Relaxed crystal structures

Na3GdI6 (C2), relaxed in r2SCAN+rVV10:
{"group": "C2", "cell": {"a": 7.767, "b": 13.395, "c": 7.705, "beta": 110}, "sites": [["Na", "2a", 0, 0, 0], ["Na", "2a", 0, 0.3352, 0], ["Na", "2b", 0, 0.8375, 0.5], ["Gd", "2a", 0, 0.6669, 0], ["I", "4c", 0.2395, 0.6677, 0.7563], ["I", "4c", 0.2445, 0.8277, 0.2482], ["I", "4c", 0.2447, 0.5069, 0.2476]]}

Li3GdCl6 (C2), relaxed in r2SCAN+rVV10:
{"group": "C2", "cell": {"a": 6.492, "b": 11.287, "c": 6.355, "beta": 110.67}, "sites": [["Li", "2a", 0, 0, 0], ["Li", "2a", 0, 0.3372, 0], ["Li", "2b", 0, 0.8414, 0.5], ["Gd", "2a", 0, 0.668, 0], ["Cl", "4c", 0.2577, 0.6791, 0.7557], ["Cl", "4c", 0.2399, 0.8414, 0.2527], ["Cl", "4c", 0.2582, 0.4945, 0.2346]]}

Na3GdF6 (P21/c), relaxed in r2SCAN+rVV10:
{"group": "P2_1/n", "cell": {"a": 5.731, "b": 5.886, "c": 8.336, "beta": 92.56}, "sites": [["Gd", "2a", 0, 0, 0], ["Na", "2d", 0, 0, 0.5], ["Na", "4e", 0.5168, 0.9429, 0.2284], ["F", "4e", 0.1465, 0.0911, 0.2427], ["F", "4e", 0.6762, 0.1785, 0.0538], ["F", "4e", 0.1821, 0.3016, 0.9046]]}

K3GdF6 (P21/m), relaxed in r2SCAN+rVV10:
{"group": "P2_1/m", "cell": {"a": 6.086, "b": 3.749, "c": 14.187, "beta": 102.27}, "sites": [["Gd", "2e", 0.7785, 0.25, 0.0591], ["K", "2e", 0.4344, 0.25, 0.2445], ["K", "2e", 0.9467, 0.75, 0.3089], ["K", "2e", 0.2724, 0.25, 0.4872], ["F", "2e", 0.0316, 0.75, 0.0645], ["F", "2e", 0.385, 0.25, 0.041], ["F", "2e", 0.6599, 0.75, 0.1459], ["F", "2e", 0.0044, 0.25, 0.2008], ["F", "2e", 0.374, 0.75, 0.3693], ["F", "2e", 0.8345, 0.25, 0.4096]]}

Na3GdF6 (P21/m), relaxed in r2SCAN+rVV10:
{"group": "P2_1/m", "cell": {"a": 5.737, "b": 3.528, "c": 12.891, "beta": 103.32}, "sites": [["Gd", "2e", 0.7926, 0.25, 0.0758], ["Na", "2e", 0.4608, 0.25, 0.2814], ["Na", "2e", 0.9838, 0.75, 0.3198], ["Na", "2e", 0.2617, 0.25, 0.4954], ["F", "2e", 0.0526, 0.75, 0.0756], ["F", "2e", 0.3793, 0.25, 0.0396], ["F", "2e", 0.6696, 0.75, 0.1788], ["F", "2e", 0.0611, 0.25, 0.2308], ["F", "2e", 0.3779, 0.75, 0.393], ["F", "2e", 0.8475, 0.25, 0.4083]]}

Li3GdF6 (P4/nmm), relaxed in r2SCAN+rVV10:
{"group": "P4/nmm", "origin": 2, "cell": {"a": 3.982, "c": 12.942}, "sites": [["Gd", "2c", 0.25, 0.25, 0.1241], ["Li", "4f", 0.75, 0.25, 0.3467], ["Li", "2c", 0.25, 0.25, 0.5017], ["F", "2a", 0.75, 0.25, 0], ["F", "4f", 0.75, 0.25, 0.1941], ["F", "2c", 0.25, 0.25, 0.3313], ["F", "2c", 0.25, 0.25, 0.6468], ["F", "2b", 0.75, 0.25, 0.5]]}

Li3GdF6 (P21/m), relaxed in r2SCAN+rVV10:
{"group": "P2_1/m", "cell": {"a": 4.158, "b": 3.96, "c": 13.006, "beta": 97.29}, "sites": [["Gd", "2e", 0.1212, 0.25, 0.1324], ["Li", "2e", 0.1887, 0.75, 0.3501], ["Li", "2e", 0.6913, 0.25, 0.3458], ["Li", "2e", 0.2523, 0.25, 0.5009], ["F", "2e", 0.2224, 0.75, 0.0202], ["F", "2e", 0.0953, 0.75, 0.2028], ["F", "2e", 0.6383, 0.25, 0.1867], ["F", "2e", 0.1896, 0.25, 0.3335], ["F", "2e", 0.6862, 0.75, 0.3543], ["F", "2e", 0.7526, 0.25, 0.5001]]}

Rb3GdF6 (P21/c), relaxed in r2SCAN:
{"group": "P2_1/n", "cell": {"a": 6.596, "b": 6.873, "c": 9.359, "beta": 91.01}, "sites": [["Gd", "2a", 0, 0, 0], ["Rb", "2d", 0, 0, 0.5], ["Rb", "4e", 0.5189, 0.947, 0.245], ["F", "4e", 0.1143, 0.0585, 0.2205], ["F", "4e", 0.7287, 0.177, 0.0486], ["F", "4e", 0.1698, 0.2614, 0.9272]]}
